Relaxed structures: P63/mcm Zr5Al3C(10-10) on Pbam Bi2Al4O9(100)

1 cell of Zr5Al3C(10-10) on 1 of Bi2Al4O9(100), with [0001] along [001]; the film is strained by +1.1% and −2.4% in the plane and +0.4% along its normal. The learned potential PET-MAD placed the film on the substrate, for up to three pairs of terminations. DFT then relaxed up to 6 Å on each side of the interface, with the rest of the substrate held and the rest of the film rigid, and the same atoms of each slab alone.

The interface (32 Al, 10 Bi, 4 C, 45 O and 20 Zr atoms), relaxed in r2SCAN+rVV10:
111
Lattice="5.6766 0 0 0 8.1016 0 0 0 48" pbc="T T F"
Bi 0.001 1.064 7.237
O 0.001 7.503 8.449
O 1.371 1.789 8.56
O 4.304 1.779 8.565
O 2.837 7.452 8.651
Al 2.838 2.262 9.333
Al 1.436 7.83 9.614
Al 4.241 7.832 9.611
O 2.837 3.84 9.954
O 5.676 0.478 10.687
O 2.834 0.953 10.654
O 1.448 6.399 10.756
O 4.227 6.402 10.757
Al 2.839 5.299 10.88
Bi 0 2.693 11.006
Bi 5.676 6.749 12.281
Al 2.837 1.318 12.425
O 0 4.592 12.468
O 2.838 4.758 12.548
O 1.407 2.356 12.604
O 4.268 2.356 12.601
O 2.838 0 13.569
Al 1.477 4.051 13.569
Al 4.199 4.051 13.569
O 1.421 5.721 14.543
O 4.256 5.721 14.543
O 2.838 3.345 14.627
O 0 3.496 14.671
Al 2.838 6.788 14.714
Bi 0 1.337 14.854
Bi 0 5.388 16.132
Al 2.838 2.737 16.272
O 0 7.547 16.315
O 1.421 1.67 16.443
O 4.256 1.67 16.443
O 2.838 7.396 16.359
Al 1.477 0 17.417
Al 4.199 0 17.417
O 2.838 4.051 17.417
O 1.421 6.432 18.39
O 4.256 6.432 18.39
O 0 0.554 18.518
O 2.838 0.706 18.474
Al 2.838 5.364 18.561
Bi 0 2.713 18.701
Bi 0 6.764 19.98
Al 2.838 1.313 20.12
O 0 4.605 20.163
O 2.838 4.757 20.207
O 1.421 2.381 20.291
O 4.256 2.381 20.291
O 2.838 0 21.265
Al 1.477 4.051 21.265
Al 4.199 4.051 21.265
O 1.425 5.747 22.212
O 4.252 5.743 22.22
O 2.838 3.31 22.283
O 0.001 3.523 22.407
Al 2.84 6.792 22.405
Bi 5.663 1.347 22.629
Bi 0.009 5.391 23.807
Al 2.822 2.774 23.948
O 5.664 7.663 24.121
O 4.184 1.649 24.168
O 1.462 1.65 24.172
O 2.832 7.238 24.184
O 2.775 4.29 24.792
Al 1.42 0.115 25.22
Al 4.233 0.114 25.221
Al 2.826 5.811 25.534
O 1.365 6.533 26.107
O 4.279 6.54 26.133
O 2.826 0.681 26.367
O 5.672 0.455 26.536
Bi 5.576 3.6 26.589
Al 0 6.621 27.279
Al 2.835 3.753 27.943
Zr 1.414 1.317 28.12
Zr 4.246 1.32 28.11
Zr 2.858 6.294 29.22
Zr 0.042 4.476 29.297
Al 2.851 0.647 30.6
Al 0.007 2.058 30.604
Zr 0.023 7.268 30.571
C 4.268 5.435 30.747
Zr 2.864 3.577 30.767
C 1.464 5.441 30.762
Zr 2.865 6.387 32.329
Zr 0.022 4.5 32.352
Zr 1.44 1.387 33.089
Zr 4.278 1.386 33.094
Al 2.857 3.818 33.572
Al 0.021 7.055 33.573
Al 0.023 3.006 35.003
Al 2.854 7.865 34.997
Zr 1.44 5.436 35.486
Zr 4.278 5.437 35.481
Zr 0.021 0.46 36.262
Zr 2.862 2.309 36.262
C 1.44 1.383 37.857
C 4.28 1.383 37.859
Zr 0.026 3.212 37.887
Al 2.87 4.68 37.889
Al 0.011 6.19 37.884
Zr 2.859 7.656 37.883
Zr 0.022 0.448 39.432
Zr 2.863 2.313 39.431
Zr 1.432 5.434 40.254
Zr 4.291 5.442 40.273
Al 0.018 2.976 40.783
Al 2.852 7.888 40.787

The strained slab of P63/mcm Zr5Al3C(10-10) alone (12 Al, 4 C and 20 Zr atoms), relaxed in r2SCAN+rVV10:
36
Lattice="5.6766 0 0 0 8.1016 0 0 0 26.88" pbc="T T F"
Al 2.84 3.838 6.92
Al 0.008 7.049 6.92
Zr 1.428 1.39 7.442
Zr 4.266 1.394 7.425
Zr 0.008 4.514 8.261
Zr 2.848 6.372 8.262
Al 2.855 0.625 9.828
Al 0.001 2.16 9.828
Zr 2.845 3.617 9.838
C 1.427 5.443 9.831
C 4.265 5.443 9.831
Zr 0.01 7.27 9.839
Zr 0.008 4.529 11.449
Zr 2.847 6.357 11.449
Zr 1.427 1.393 12.243
Zr 4.266 1.393 12.248
Al 2.845 3.825 12.726
Al 0.008 7.062 12.728
Al 0.011 3.013 14.158
Al 2.842 7.872 14.152
Zr 1.427 5.443 14.64
Zr 4.265 5.444 14.635
Zr 0.008 0.467 15.416
Zr 2.85 2.316 15.417
C 1.427 1.39 17.011
C 4.267 1.39 17.014
Zr 0.013 3.219 17.041
Al 2.857 4.687 17.044
Al 5.675 6.197 17.039
Zr 2.846 7.663 17.037
Zr 0.009 0.455 18.586
Zr 2.85 2.32 18.585
Zr 1.419 5.44 19.408
Zr 4.278 5.449 19.427
Al 0.005 2.983 19.938
Al 2.839 7.895 19.942
